Relaxed surfaces of Hf2Ti3C4 (C2/m)

Miller indices refer to the conventional cell with roughly a = 10.3 Å, b = 3.2 Å, c = 7.7 Å, beta = 118.1°. A slab's termination, or an adsorbate's site, needn't be the most stable one. Unless it was free, the lattice is the bulk crystal's, which may come from another functional.

A (001) slab (8 C, 4 Hf and 6 Ti atoms), relaxed in r2SCAN:
18
Lattice="3.1516 0 0 -1.5758 5.1554 0 0 0 27.0773" pbc="T T F"
Hf 0 4.765 7.58
C 0 0.954 8.141
Ti 1.576 2.312 8.917
C 0 3.737 9.461
Ti 1.576 5.152 10.181
C 1.576 1.435 10.795
Ti 0 2.827 11.351
C 1.576 4.163 12.147
Hf 1.576 0.373 12.795
Hf 1.576 3.261 14.282
C 0 4.626 14.93
Ti 0 0.807 15.726
C 1.576 2.199 16.282
Ti 0 3.638 16.896
C 1.576 5.052 17.616
Ti 1.576 1.322 18.16
C 0 2.68 18.936
Hf 1.576 4.025 19.497

A (31-2) slab (20 C, 10 Hf and 15 Ti atoms), relaxed in r2SCAN:
45
Lattice="6.9948 0 0 -0.0562 7.1352 0 0 0 23.9549" pbc="T T F"
Hf 1.298 2.786 7.438
C 6.246 2.095 7.495
C 0.67 5.01 7.521
C 4.78 6.444 7.535
C 2.088 0.688 7.568
Hf 5.593 4.353 7.574
Ti 4.186 1.219 7.672
Ti 2.646 5.844 7.708
Ti 6.913 7.116 7.717
C 4.11 1.391 9.737
Hf 6.207 2.104 9.713
Ti 2.066 0.581 9.795
Hf 3.458 3.622 9.792
C 5.541 4.303 9.751
Ti 0.571 5.116 9.809
C 2.667 5.736 9.761
Ti 4.809 6.408 9.809
C 6.906 7.109 9.783
Hf 4.08 1.38 11.921
C 1.995 0.692 11.962
Hf 1.333 2.903 12.034
C 3.418 3.592 11.993
Ti 5.452 4.422 11.983
C 0.562 5.022 11.965
Ti 2.679 5.71 11.977
C 4.795 6.397 11.99
Ti 6.9 6.998 11.972
Ti 0.548 5.011 14.146
Ti 4.786 6.303 14.146
Hf 1.955 0.662 14.163
Hf 6.201 2.18 14.242
C 1.303 2.893 14.218
Ti 3.347 3.703 14.16
C 5.446 4.31 14.172
C 2.69 5.683 14.194
C 6.811 7.116 14.204
Ti 5.439 4.303 16.238
Ti 2.711 5.575 16.247
Ti 1.227 3.064 16.283
C 3.325 3.596 16.387
C 0.577 4.975 16.42
C 4.687 6.409 16.433
Hf 6.759 7.066 16.381
Hf 4.115 1.498 16.517
C 6.162 2.189 16.46

A (101) slab (20 C, 10 Hf and 15 Ti atoms), relaxed in r2SCAN:
45
Lattice="3.1516 0 0 0 15.5106 0 0 0 24.32" pbc="T T F"
C 1.576 1.682 7.618
C 1.576 7.825 7.63
Ti 0 9.24 7.592
C 1.576 10.834 7.607
Hf 0 0.215 7.697
C 1.576 4.746 7.707
Hf 0 12.312 7.672
Ti 0 3.241 7.789
Ti 0 6.253 7.79
Ti 1.576 4.687 9.782
C 0 0.047 9.866
Ti 1.576 1.641 9.896
C 0 3.198 9.855
C 0 6.247 9.904
Hf 1.576 7.768 9.929
C 0 12.466 9.88
Hf 1.576 10.948 9.985
Ti 1.576 14.036 10.002
Ti 0 0.038 11.954
C 1.576 1.589 12.096
Hf 0 3.099 12.103
C 1.576 14.046 12.081
Hf 0 6.353 12.217
C 1.576 7.862 12.224
C 1.576 10.917 12.239
Ti 0 12.481 12.16
Ti 0 9.414 12.366
Ti 1.576 10.926 14.318
Hf 1.576 14.014 14.335
Hf 1.576 1.683 14.391
C 0 3.204 14.416
Ti 1.576 7.811 14.424
C 0 12.496 14.44
Ti 1.576 4.764 14.538
C 0 6.253 14.465
C 0 9.405 14.453
Ti 0 3.199 16.53
Ti 0 6.21 16.531
C 1.576 4.706 16.613
Hf 0 9.236 16.623
Hf 0 12.651 16.648
Ti 0 0.211 16.728
C 1.576 1.626 16.69
C 1.576 7.769 16.701
C 1.576 14.128 16.713

A (201) slab (16 C, 8 Hf and 12 Ti atoms), relaxed in r2SCAN:
36
Lattice="3.1516 0 0 1.5758 11.1074 0 0 0 27.0298" pbc="T T F"
Hf 1.576 8.877 7.563
C 3.152 7.434 7.814
Ti 1.576 5.85 8.156
C 3.152 4.47 8.44
Ti 1.576 2.98 8.92
C 3.152 1.474 9.138
Ti 1.576 0.019 9.475
C 1.576 9.52 9.655
Hf 3.152 8.039 10.089
Hf 3.152 4.884 10.711
C 1.576 3.384 11.01
Ti 3.152 1.832 11.179
C 1.576 0.379 11.536
Ti 1.576 9.971 11.894
C 3.152 8.44 12.287
Ti 1.576 6.995 12.73
C 3.152 5.456 12.929
Hf 1.576 3.988 13.261
Hf 1.576 0.777 13.769
C 1.576 10.415 14.101
Ti 3.152 8.877 14.3
C 1.576 7.432 14.743
Ti 3.152 5.9 15.136
C 1.576 4.385 15.493
Ti 3.152 2.932 15.851
C 1.576 1.381 16.02
Hf 1.576 10.988 16.319
Hf 1.576 7.833 16.94
C 3.152 6.352 17.375
Ti 1.576 4.746 17.555
C 3.152 3.29 17.892
Ti 1.576 1.785 18.11
C 3.152 0.294 18.59
Ti 3.152 10.022 18.874
C 1.576 8.438 19.216
Hf 3.152 6.995 19.466
